Relaxed structures from a DFT study of interstitial H in amorphous InGaZnO4 of low density (5.24 g/cm³)

They can include metastable forms and reference structures, such as a clean host or a free molecule. Learned potentials proposed many of the starting structures, and made any amorphous part.

A periodic cell (Ga24HIn24O96Zn24, charge +1), relaxed in HSE06:
169
Lattice="13.4749 0 0 0 13.4749 0 0 0 13.4749" pbc="T T T"
O 8.387 3.685 0.15
O 2.66 5.531 0.109
In 7.133 5.431 0.171
O 9.471 12.145 0.242
Zn 11.87 6.039 0.415
O 5.496 7.227 0.352
O 10.958 1.347 0.484
O 1.499 8.856 0.49
O 11.598 4.169 0.796
Zn 10.784 9.149 0.767
O 13.357 13.406 0.947
In 1.342 6.883 1.009
O 2.882 0.447 1.19
O 10.692 7.288 1.265
Zn 0.473 10.16 1.383
O 8.844 9.374 1.455
In 9.841 2.944 1.59
O 1.499 3.714 1.765
Zn 8.847 12.919 1.897
Ga 1.366 13.07 1.922
O 7.537 6.198 2.041
O 12.207 9.621 1.967
Zn 11.909 0.68 2.122
O 13.132 6.266 2.156
Zn 5.314 6.831 2.209
Zn 8.954 7.411 2.172
O 7.251 11.743 2.347
O 8.884 1.222 2.364
O 5.3 4.875 2.419
In 13.064 4.074 2.45
O 2.803 6.643 2.494
O 1.463 11.343 2.466
In 3.279 4.478 2.767
O 11.777 2.436 2.913
Ga 8.378 10.377 2.917
Ga 3.417 0.928 2.975
In 11.794 7.563 3.183
O 9.424 4.063 3.301
In 7.246 4.628 3.463
H 9.869 5.569 3.466
O 9.673 11.62 3.491
O 4.974 0.217 3.627
O 1.802 0.252 3.595
O 3.648 2.6 3.592
In 11.713 10.879 3.575
O 12.315 12.865 3.621
Ga 6.211 12.377 3.708
O 9.982 6.522 3.797
O 4.946 7.582 3.969
Zn 8.22 1.577 4.107
O 6.835 2.825 4.247
Ga 3.159 7.118 4.216
O 10.788 9.143 4.164
O 7.99 9.153 4.256
O 13.101 4.267 4.51
O 5.563 10.834 4.468
In 1.355 11.832 4.546
Zn 5.179 2.111 4.666
In 10.989 3.194 4.73
O 13.447 10.243 4.699
O 2.955 5.343 4.765
O 7.456 13.162 4.995
O 12.835 7.297 5.083
In 6.135 8.746 5.134
O 7.701 5.694 5.207
O 2.209 8.245 5.267
O 9.665 1.74 5.357
Ga 9.495 9.146 5.441
Zn 9.197 12.185 5.361
In 12.28 0.154 5.556
Ga 0.434 8.709 5.562
Ga 12.633 5.592 5.734
Ga 9.433 6.057 5.759
O 10.889 4.967 5.877
O 2.903 11.769 5.934
Ga 4.574 11.134 5.969
O 12.333 2.084 6.074
Zn 0.456 3.114 6.134
O 0.485 12.74 6.254
Ga 3.191 4.595 6.385
O 5.402 1.445 6.537
O 9.764 7.72 6.484
O 4.613 9.393 6.528
O 9.257 10.589 6.51
Ga 6.646 0.113 6.642
O 4.998 4.358 6.634
O 10.655 12.827 6.594
O 2.355 2.947 6.686
O 6.816 7.792 6.942
In 6.713 5.568 7.037
O 0.109 4.845 7.072
Zn 2.827 8.625 7.096
O 5.723 12.063 7.09
In 9.79 1.196 7.291
O 0.87 9.075 7.346
In 2.015 12.663 7.628
Ga 5.599 2.891 7.656
O 7.29 3.484 7.766
O 2.673 5.645 7.841
O 8.799 5.691 7.755
O 7.954 0.397 7.872
Zn 8.648 7.651 8.065
Zn 10.152 11.309 8.082
Zn 5.573 8.626 8.163
Ga 2.671 2.428 8.464
O 10.156 2.899 8.503
Ga 1.02 5.122 8.618
Ga 8.769 4.099 8.682
O 3.697 8.217 8.755
O 3.588 11.716 8.862
Ga 5.403 11.728 8.886
O 2.272 0.73 8.96
O 6.044 6.009 9.008
In 0.115 9.944 8.959
O 4.399 2.82 9.065
O 10.199 0.256 9.264
In 4.039 6.242 9.305
O 6.085 10.071 9.323
O 11.738 10.897 9.317
O 0.8 11.885 9.291
O 1.435 3.465 9.355
O 12.638 1.269 9.64
O 0.171 6.296 9.647
O 8.855 11.424 9.596
Zn 12.44 12.843 9.596
O 8.7 8.522 9.716
Ga 8.311 13.205 9.652
Ga 10.936 1.885 9.839
O 6.433 12.829 9.889
Ga 7.748 10.062 10.093
O 8.342 4.315 10.433
Zn 0.525 2.24 10.493
Zn 3.652 9.033 10.556
In 2.591 12.406 10.557
Zn 7.021 5.768 10.665
O 3.407 5.102 10.859
O 13.411 9.022 10.866
O 4.998 7.787 11.128
In 4.638 3.443 11.172
Ga 0.536 7.059 11.185
Zn 5.823 0.415 11.31
O 2.671 10.468 11.346
O 8.383 0.566 11.375
In 11.852 10.441 11.443
O 10.458 2.325 11.538
O 6.207 2.213 11.564
O 2.201 7.782 11.556
Zn 9.134 8.111 11.564
O 11.874 12.625 11.688
In 8.218 2.743 11.771
O 4.097 13.263 11.805
O 7.518 9.768 11.94
O 1.431 0.051 11.985
O 5.794 4.983 12.123
O 0.156 2.926 12.222
O 7.892 6.818 12.159
Ga 1.43 9.469 12.228
In 4.076 6.434 12.429
Zn 6.386 8.256 12.42
O 10.384 9.393 12.361
In 10.127 0.18 12.458
O 3.188 2.541 12.454
Ga 13.433 12.729 12.734
O 13.398 6.479 12.802
O 0.071 10.861 12.819
Ga 2.994 0.772 12.853
Zn 11.853 2.823 12.874
In 1.701 3.813 13.148
Zn 8.595 10.562 13.258

A periodic cell (Ga24HIn24O96Zn24, charge +1), relaxed in r2SCAN:
169
Lattice="13.4749 0 0 0 13.4749 0 0 0 13.4749" pbc="T T T"
O 8.285 3.605 0.12
In 7.008 5.399 0.198
O 2.779 5.495 0.288
O 9.452 12.144 0.267
O 5.48 7.244 0.39
O 10.87 1.321 0.513
Zn 11.958 5.873 0.543
O 1.339 8.809 0.515
O 13.37 0.102 0.801
Zn 10.79 9.054 0.787
O 11.604 3.99 0.979
O 2.881 0.477 1.088
In 1.351 6.849 1.119
O 10.754 7.183 1.203
Zn 0.411 10.183 1.429
In 9.688 2.896 1.506
O 8.853 9.279 1.497
O 1.451 3.705 1.747
Ga 1.321 13.138 1.827
Zn 11.859 0.638 2.042
O 7.691 5.994 2.014
O 12.176 9.545 2.011
Zn 8.918 12.9 1.971
O 13.153 6.179 2.249
Zn 4.983 6.954 2.181
Zn 9.027 7.284 2.178
O 5.21 4.983 2.321
O 1.53 11.395 2.315
O 7.285 11.72 2.329
O 9.05 1.188 2.543
In 13.078 3.906 2.615
O 2.88 6.776 2.552
In 3.224 4.459 2.688
Ga 3.44 0.938 2.873
Ga 8.387 10.334 2.928
H 9.817 5.011 3.245
O 12.074 2.088 3.341
O 9.64 4.029 3.288
In 11.794 7.544 3.25
O 12.508 12.757 3.351
O 1.803 0.314 3.494
O 3.701 2.603 3.518
In 6.954 4.747 3.513
O 9.697 11.58 3.458
O 4.963 0.188 3.59
In 11.74 10.873 3.629
Ga 6.225 12.36 3.679
O 9.983 6.603 3.781
O 6.792 2.799 3.944
O 4.989 7.48 4.074
Zn 8.232 1.61 4.219
Ga 3.179 7.071 4.34
O 8.019 9.227 4.367
O 10.903 9.174 4.359
O 5.554 10.812 4.426
In 1.395 11.859 4.415
Zn 5.211 2.056 4.62
O 0.096 10.213 4.599
O 13.065 4.244 4.658
O 2.891 5.278 4.741
In 10.982 3.259 4.891
O 7.486 13.166 4.945
In 12.448 0.456 5.091
O 12.901 7.296 5.134
O 7.667 5.703 5.213
In 6.158 8.735 5.191
O 2.256 8.238 5.345
Zn 9.251 12.214 5.329
Ga 9.529 9.208 5.534
O 9.37 2.212 5.601
Ga 9.439 6.18 5.561
Ga 0.477 8.732 5.575
Ga 12.624 5.636 5.847
Ga 4.574 11.151 5.929
O 2.874 11.709 5.883
O 10.858 5.088 5.951
O 0.507 12.915 6.034
O 10.797 13.062 6.03
O 12.194 2.092 6.323
Zn 0.345 3.103 6.347
Ga 3.17 4.526 6.368
O 5.478 1.426 6.481
O 9.683 7.738 6.54
Ga 6.737 0.097 6.632
O 4.994 4.301 6.555
O 4.645 9.43 6.573
O 9.336 10.676 6.611
O 2.281 2.905 6.698
O 6.79 7.769 7.018
O 5.752 12.061 7.04
In 6.719 5.534 7.092
Zn 2.844 8.748 7.137
In 10.063 1.155 7.207
O 0.023 4.844 7.218
O 0.889 9.157 7.355
In 1.889 12.618 7.526
Ga 5.569 2.857 7.639
O 8.138 0.305 7.767
O 7.239 3.465 7.839
O 2.666 5.563 7.843
O 8.74 5.675 7.858
Zn 8.613 7.587 8.143
Zn 5.556 8.62 8.214
Zn 10.035 10.876 8.343
Ga 2.621 2.375 8.467
O 10.153 2.835 8.573
Ga 8.775 4.046 8.693
Ga 1.043 5.062 8.71
O 3.657 8.256 8.797
O 3.529 11.654 8.776
Ga 5.348 11.737 8.822
O 2.241 0.656 8.909
O 4.354 2.786 9.041
O 5.965 5.961 9.047
In 0.119 9.832 9.061
O 10.339 0.138 9.192
O 0.689 11.85 9.219
In 3.966 6.27 9.318
O 1.408 3.382 9.422
O 5.998 10.091 9.394
O 11.678 10.703 9.393
Zn 12.305 12.785 9.522
Ga 8.338 13.192 9.55
O 12.682 1.209 9.684
O 0.3 6.362 9.681
O 8.682 8.578 9.743
O 6.403 12.905 9.731
O 8.807 11.399 9.757
Ga 10.985 1.83 9.861
Ga 7.644 10.059 10.2
In 2.524 12.428 10.448
O 8.341 4.312 10.455
Zn 0.613 2.049 10.606
Zn 3.695 9.112 10.581
Zn 7.002 5.739 10.661
O 3.273 5.146 10.888
O 13.406 8.931 11.001
Zn 5.739 0.46 11.141
In 4.555 3.473 11.139
O 4.998 7.831 11.147
O 8.37 0.557 11.257
Ga 0.618 6.973 11.296
O 2.588 10.482 11.303
O 6.132 2.224 11.544
In 11.829 10.403 11.53
O 10.456 2.243 11.568
Zn 9.091 8.077 11.596
In 8.171 2.697 11.707
O 2.248 7.771 11.682
O 11.82 12.591 11.663
O 4.023 13.318 11.687
O 1.355 0.161 11.828
O 7.465 9.773 12.034
O 5.712 5.002 12.103
O 0.094 2.933 12.22
O 7.837 6.794 12.164
Ga 1.409 9.474 12.273
In 10.074 0.14 12.419
O 3.055 2.617 12.372
In 4.024 6.476 12.439
O 10.324 9.358 12.408
Zn 6.373 8.248 12.468
Ga 13.411 12.775 12.647
Ga 2.939 0.843 12.76
O 0.077 10.911 12.835
Zn 11.853 2.732 12.927
O 0.089 6.115 12.859
In 1.579 3.977 13.085
Zn 8.611 10.525 13.327

A periodic cell (Ga24HIn24O96Zn24, charge +1), relaxed in HSE06:
169
Lattice="13.4749 0 0 0 13.4749 0 0 0 13.4749" pbc="T T T"
In 7.146 5.412 0.146
O 2.67 5.514 0.145
O 8.379 3.644 0.155
O 5.457 7.252 0.338
O 9.45 12.138 0.257
Zn 11.858 6.032 0.397
O 10.966 1.321 0.495
O 1.457 8.832 0.499
O 11.567 4.154 0.789
Zn 10.753 9.152 0.772
In 1.324 6.862 1.021
O 13.342 13.397 0.97
O 2.864 0.448 1.204
O 10.676 7.284 1.191
Zn 0.452 10.146 1.4
O 8.823 9.358 1.465
In 9.838 2.899 1.551
O 1.451 3.712 1.758
Zn 8.849 12.914 1.922
Ga 1.355 13.059 1.937
O 7.507 6.15 2.015
O 12.176 9.625 1.975
Zn 11.898 0.683 2.155
O 13.102 6.263 2.156
Zn 5.197 6.857 2.169
Zn 8.962 7.337 2.176
O 8.913 1.22 2.41
O 5.203 4.903 2.429
O 7.246 11.745 2.355
In 13.025 4.09 2.451
O 2.786 6.654 2.51
O 1.461 11.331 2.467
In 3.204 4.466 2.78
O 11.714 2.463 2.925
Ga 8.368 10.367 2.922
Ga 3.406 0.921 2.987
H 9.681 5.009 3.232
In 11.746 7.567 3.189
O 9.353 4.071 3.257
In 7.06 4.666 3.47
O 9.663 11.62 3.495
O 1.795 0.235 3.613
O 4.961 0.209 3.64
O 3.626 2.595 3.602
In 11.717 10.895 3.582
O 12.304 12.882 3.649
O 9.976 6.574 3.714
Ga 6.202 12.371 3.715
O 4.937 7.572 3.97
Zn 8.204 1.572 4.14
O 6.801 2.808 4.17
Ga 3.152 7.112 4.237
O 10.838 9.186 4.243
O 7.99 9.179 4.29
O 13.121 4.246 4.52
O 5.563 10.825 4.47
In 1.379 11.811 4.559
Zn 5.161 2.098 4.681
O 13.469 10.242 4.689
In 11.073 3.158 4.814
O 2.937 5.335 4.78
O 7.451 13.168 5.006
O 12.846 7.287 5.075
In 6.139 8.719 5.144
O 7.694 5.676 5.181
O 2.207 8.245 5.278
O 9.631 1.824 5.398
Zn 9.185 12.164 5.371
Ga 9.468 6.128 5.481
Ga 9.5 9.158 5.465
In 12.299 0.112 5.61
Ga 0.427 8.706 5.561
Ga 12.634 5.591 5.732
O 10.873 4.987 5.822
O 2.921 11.772 5.947
Ga 4.582 11.113 5.974
O 12.397 2.051 6.093
Zn 0.505 3.115 6.134
O 0.494 12.686 6.287
Ga 3.23 4.587 6.392
O 9.733 7.68 6.448
O 5.397 1.444 6.543
O 4.613 9.375 6.532
O 9.256 10.592 6.546
O 5.04 4.351 6.615
O 10.628 12.85 6.597
Ga 6.626 0.1 6.654
O 2.391 2.937 6.688
O 6.809 7.765 6.947
O 0.093 4.83 7.075
In 6.779 5.553 7.057
Zn 2.822 8.616 7.104
O 5.716 12.048 7.104
In 9.741 1.198 7.312
O 0.862 9.07 7.348
Ga 5.616 2.892 7.665
In 2.032 12.639 7.652
O 7.324 3.426 7.77
O 2.684 5.624 7.844
O 7.927 0.371 7.89
O 8.776 5.676 7.859
Zn 8.71 7.598 8.08
Zn 10.146 11.316 8.113
Zn 5.575 8.601 8.163
Ga 2.684 2.414 8.468
O 10.172 2.885 8.523
Ga 1.025 5.107 8.611
Ga 8.776 4.078 8.719
O 3.689 8.205 8.759
O 3.587 11.693 8.89
Ga 5.402 11.702 8.899
O 2.275 0.719 8.973
O 6.025 5.944 9.014
In 0.114 9.918 8.973
O 4.407 2.819 9.069
O 10.168 0.24 9.274
O 1.431 3.446 9.343
In 4.036 6.231 9.319
O 6.088 10.046 9.325
O 11.745 10.891 9.329
O 0.811 11.857 9.316
O 12.636 1.237 9.644
O 0.193 6.3 9.634
O 8.849 11.411 9.622
Zn 12.473 12.815 9.617
O 8.724 8.512 9.715
Ga 8.291 13.185 9.672
Ga 10.935 1.85 9.849
O 6.417 12.808 9.911
Ga 7.753 10.036 10.093
Zn 0.528 2.217 10.482
O 8.323 4.263 10.471
Zn 3.647 9.018 10.558
In 2.588 12.381 10.588
Zn 7.019 5.738 10.655
O 3.383 5.087 10.871
O 13.408 8.999 10.884
O 4.992 7.757 11.107
In 4.625 3.432 11.183
Ga 0.546 7.03 11.19
Zn 5.801 0.387 11.333
O 8.362 0.537 11.4
O 2.672 10.444 11.371
In 11.848 10.427 11.455
O 6.174 2.185 11.601
O 10.454 2.277 11.552
O 2.202 7.764 11.577
Zn 9.132 8.098 11.571
O 11.87 12.611 11.701
In 8.191 2.692 11.784
O 4.077 13.247 11.837
O 7.51 9.75 11.941
O 1.415 0.04 11.999
O 5.78 4.971 12.133
O 7.881 6.802 12.145
O 0.146 2.916 12.207
Ga 1.419 9.452 12.241
In 4.058 6.425 12.43
Zn 6.372 8.244 12.406
O 10.366 9.4 12.36
In 10.122 0.155 12.464
O 3.159 2.539 12.457
O 13.423 6.39 12.793
O 0.066 10.851 12.829
Ga 13.422 12.718 12.757
Ga 2.972 0.774 12.867
Zn 11.852 2.805 12.867
In 1.674 3.831 13.131
Zn 8.574 10.55 13.271

A periodic cell (Ga24HIn24O96Zn24, charge +1), relaxed in r2SCAN:
169
Lattice="13.4749 0 0 0 13.4749 0 0 0 13.4749" pbc="T T T"
Zn 11.788 5.943 0.173
O 2.652 5.528 0.252
O 9.444 12.169 0.338
O 8.197 3.275 0.362
O 10.937 1.286 0.498
O 5.097 7.699 0.531
O 1.168 8.816 0.468
O 11.501 4.095 0.728
In 6.531 4.492 0.705
Zn 10.707 9.005 0.685
O 13.373 0.047 0.888
In 1.227 6.863 1.028
O 2.903 0.494 1.115
Zn 8.739 7.054 1.056
O 8.799 9.241 1.39
Zn 0.289 10.209 1.383
O 1.314 3.702 1.604
In 9.871 2.8 1.656
Ga 1.386 13.123 1.839
O 4.979 4.877 1.994
O 7.392 5.981 1.992
O 12.864 6.301 1.977
O 12.039 9.471 1.996
Zn 8.905 12.831 2.045
Zn 11.887 0.614 2.109
Zn 5.39 6.825 2.176
O 1.399 11.376 2.348
In 12.934 4.073 2.375
O 7.294 11.634 2.375
In 3.041 4.486 2.601
O 2.514 6.635 2.633
O 9.151 1.08 2.669
H 10.064 5.795 2.848
O 9.988 6.779 2.76
Ga 3.482 0.956 2.909
Ga 8.371 10.184 2.907
O 11.812 2.352 2.98
O 9.738 4.181 3.237
In 11.8 7.628 3.262
O 1.863 0.268 3.53
O 5.07 0.281 3.535
O 3.679 2.658 3.477
O 9.661 11.453 3.519
O 12.376 12.794 3.546
In 7.809 4.823 3.706
In 11.686 10.824 3.651
Ga 6.225 12.359 3.67
O 6.91 2.997 3.813
O 5.003 7.43 4.012
Zn 8.211 1.632 4.223
Ga 3.182 7.044 4.264
O 7.998 9.158 4.422
Zn 5.287 2.33 4.501
O 13.168 4.285 4.454
O 10.903 9.1 4.489
O 5.538 10.834 4.451
In 1.355 11.87 4.455
O 0.065 10.21 4.575
In 11.047 3.302 4.767
O 2.996 5.264 4.767
O 13.029 7.313 4.99
O 7.476 13.197 4.955
In 6.111 8.712 5.176
O 2.327 8.236 5.34
Zn 9.181 12.173 5.343
In 12.327 0.274 5.408
O 7.966 5.739 5.521
Ga 0.554 8.753 5.536
O 9.38 2.363 5.577
Ga 9.479 9.153 5.61
Ga 12.853 5.64 5.679
O 11.034 5.237 5.757
Ga 4.551 11.149 5.948
O 2.866 11.745 5.901
O 12.355 2.176 6.089
Zn 0.542 3.12 6.122
O 0.458 12.769 6.177
O 10.582 13.115 6.272
O 5.541 1.584 6.364
Ga 3.286 4.601 6.411
Ga 9.575 6.043 6.389
Ga 6.639 0.137 6.592
O 5.111 4.375 6.621
O 4.649 9.417 6.564
O 9.274 10.667 6.621
O 2.429 2.942 6.683
O 9.744 7.827 6.81
O 0.265 4.873 7.044
O 6.787 7.77 7.114
O 5.671 12.124 7.066
Zn 2.851 8.615 7.171
In 9.755 1.296 7.269
In 6.73 5.591 7.275
O 0.899 9.134 7.331
In 1.942 12.62 7.604
Ga 5.641 2.888 7.664
O 7.938 0.404 7.836
O 7.312 3.524 7.94
O 2.839 5.642 7.902
O 8.889 5.736 8.119
Zn 5.545 8.735 8.232
Zn 8.518 7.758 8.338
Zn 10.002 11.056 8.32
Ga 2.687 2.411 8.463
O 10.124 2.925 8.637
Ga 1.158 5.128 8.63
O 3.689 8.308 8.846
O 3.541 11.71 8.835
Ga 5.362 11.778 8.876
O 2.188 0.725 8.953
Ga 8.734 4.088 8.969
In 0.094 9.86 9.006
O 4.425 2.772 9.061
O 10.168 0.2 9.207
O 6.113 5.877 9.292
O 11.684 10.833 9.328
O 0.738 11.844 9.273
O 1.46 3.448 9.373
O 6.051 10.144 9.402
O 0.348 6.436 9.541
In 4.118 6.361 9.47
Zn 12.364 12.794 9.521
O 12.625 1.211 9.553
Ga 8.257 13.204 9.619
O 8.744 11.404 9.755
O 6.347 12.97 9.807
Ga 10.935 1.804 9.863
O 8.624 8.517 10.028
Zn 0.6 2.048 10.442
Ga 7.635 10.06 10.375
In 2.542 12.426 10.535
O 8.332 4.378 10.712
Zn 3.715 9.101 10.688
O 13.368 8.986 10.938
O 3.312 5.197 10.954
Zn 7.026 5.87 11.098
In 4.567 3.532 11.173
Ga 0.634 7.003 11.185
O 5.021 7.775 11.175
Zn 5.75 0.495 11.27
O 8.294 0.529 11.362
O 2.623 10.502 11.386
In 11.805 10.486 11.485
O 10.404 2.223 11.561
O 11.829 12.681 11.641
O 6.114 2.276 11.694
O 2.22 7.825 11.657
O 4.016 13.363 11.748
In 8.18 2.652 11.834
Zn 9.317 7.926 11.8
O 1.348 0.165 11.874
O 0.07 2.884 12.08
O 7.178 10.026 12.146
Ga 1.358 9.5 12.247
O 3.047 2.663 12.379
O 5.678 4.997 12.357
O 10.198 9.693 12.371
In 10.05 0.124 12.469
O 7.783 7.012 12.546
In 4.037 6.538 12.604
O 0.075 6.074 12.684
Zn 6.314 8.371 12.684
Ga 13.384 12.821 12.684
Ga 2.91 0.902 12.785
O 0.032 10.948 12.829
Zn 11.848 2.717 12.855
In 1.503 4.034 12.932
Zn 8.529 10.607 13.309
O 10.42 7.217 13.373

A periodic cell (Ga24HIn24O96Zn24, charge +1), relaxed in HSE06:
169
Lattice="13.4749 0 0 0 13.4749 0 0 0 13.4749" pbc="T T T"
O 2.612 5.547 0.195
Zn 11.77 5.962 0.165
O 9.412 12.193 0.32
O 8.193 3.263 0.37
O 10.957 1.29 0.495
O 5.091 7.685 0.515
O 1.206 8.81 0.465
O 11.496 4.109 0.724
In 6.525 4.457 0.732
Zn 10.689 9.018 0.694
O 13.385 13.47 0.92
In 1.213 6.859 1.009
Zn 8.718 7.048 1.048
O 2.906 0.465 1.137
O 8.787 9.257 1.396
Zn 0.306 10.18 1.385
O 1.319 3.722 1.629
In 9.885 2.796 1.651
Ga 1.403 13.08 1.862
O 4.94 4.873 1.952
O 7.386 5.949 1.999
O 12.861 6.316 1.978
O 12.041 9.474 2.005
Zn 8.886 12.837 2.036
Zn 11.919 0.629 2.127
Zn 5.38 6.816 2.163
In 12.926 4.101 2.361
O 1.389 11.345 2.393
O 7.287 11.639 2.39
O 9.147 1.09 2.648
In 3.039 4.48 2.643
O 2.485 6.606 2.626
H 10.075 5.791 2.845
O 9.992 6.769 2.762
Ga 3.48 0.944 2.92
Ga 8.37 10.193 2.914
O 11.817 2.38 2.953
O 9.752 4.17 3.233
In 11.79 7.636 3.255
O 1.877 0.235 3.545
O 5.078 0.288 3.528
O 3.678 2.647 3.473
O 9.663 11.456 3.517
O 12.353 12.796 3.588
In 7.846 4.822 3.713
In 11.685 10.824 3.652
Ga 6.223 12.362 3.681
O 6.919 3.018 3.802
O 4.98 7.466 3.985
Zn 8.223 1.647 4.206
Ga 3.166 7.059 4.239
O 13.16 4.309 4.427
O 7.983 9.175 4.429
Zn 5.303 2.32 4.479
O 10.88 9.105 4.46
O 5.528 10.847 4.46
In 1.347 11.858 4.488
O 0.039 10.223 4.623
In 11.069 3.289 4.756
O 3.028 5.282 4.769
O 12.994 7.324 4.992
O 7.471 13.202 4.964
In 6.096 8.717 5.162
O 2.299 8.221 5.337
Zn 9.188 12.177 5.343
In 12.327 0.244 5.461
O 7.985 5.716 5.528
O 9.411 2.348 5.561
Ga 0.533 8.749 5.55
Ga 9.476 9.153 5.604
Ga 12.837 5.645 5.663
O 11.035 5.209 5.773
O 2.862 11.739 5.919
O 12.403 2.168 6.028
Ga 4.546 11.147 5.958
Zn 0.569 3.138 6.083
O 0.471 12.765 6.205
O 10.569 13.132 6.303
O 5.553 1.609 6.361
Ga 3.296 4.628 6.419
Ga 9.586 6.034 6.395
O 4.641 9.411 6.548
Ga 6.625 0.146 6.591
O 9.307 10.667 6.611
O 2.451 2.968 6.678
O 5.114 4.412 6.651
O 9.747 7.819 6.791
O 0.29 4.893 7.003
O 6.788 7.77 7.083
O 5.646 12.146 7.069
Zn 2.842 8.589 7.17
In 9.711 1.304 7.27
In 6.744 5.606 7.273
O 0.881 9.103 7.35
In 1.969 12.631 7.615
Ga 5.643 2.909 7.662
O 7.91 0.42 7.845
O 7.31 3.546 7.94
O 2.84 5.669 7.905
O 8.904 5.738 8.123
Zn 5.549 8.735 8.214
Zn 8.534 7.756 8.331
Zn 10.018 11.103 8.31
Ga 2.702 2.416 8.452
O 10.107 2.924 8.63
Ga 1.153 5.154 8.598
O 3.709 8.279 8.831
O 2.212 0.733 8.926
O 3.556 11.724 8.859
Ga 5.375 11.779 8.882
Ga 8.731 4.096 8.971
In 0.087 9.884 8.995
O 4.433 2.78 9.06
O 10.138 0.218 9.197
O 1.47 3.474 9.332
O 6.143 5.92 9.282
O 11.703 10.865 9.329
O 0.761 11.847 9.27
O 6.09 10.149 9.357
In 4.147 6.343 9.47
O 0.288 6.389 9.549
O 12.6 1.234 9.566
Zn 12.428 12.811 9.556
Ga 8.254 13.21 9.629
O 8.752 11.416 9.742
O 6.358 12.958 9.827
Ga 10.898 1.8 9.86
O 8.65 8.535 10.012
Zn 0.518 2.191 10.393
Ga 7.652 10.068 10.356
In 2.555 12.405 10.556
O 8.326 4.35 10.714
Zn 3.66 9.052 10.678
O 3.375 5.167 10.944
O 13.345 9.005 10.909
Zn 7.032 5.851 11.113
In 4.581 3.497 11.193
Ga 0.592 7 11.171
O 4.991 7.751 11.18
Zn 5.765 0.454 11.313
O 8.318 0.538 11.372
O 2.606 10.483 11.383
In 11.799 10.488 11.473
O 10.404 2.228 11.561
O 2.178 7.819 11.612
O 6.12 2.249 11.7
O 11.842 12.678 11.658
In 8.174 2.644 11.849
Zn 9.314 7.943 11.797
O 4.027 13.33 11.771
O 1.377 0.089 11.929
O 0.086 2.904 12.1
O 7.18 10.029 12.12
Ga 1.34 9.483 12.236
O 3.07 2.625 12.41
O 5.698 4.96 12.379
O 10.209 9.708 12.374
In 10.066 0.132 12.48
O 7.777 7.029 12.534
In 4.062 6.498 12.606
O 0.029 6.132 12.686
Zn 6.296 8.377 12.659
Ga 13.392 12.784 12.713
Ga 2.918 0.859 12.805
Zn 11.84 2.74 12.848
O 0.006 10.913 12.836
In 1.542 3.977 12.98
Zn 8.517 10.612 13.305
O 10.396 7.231 13.385
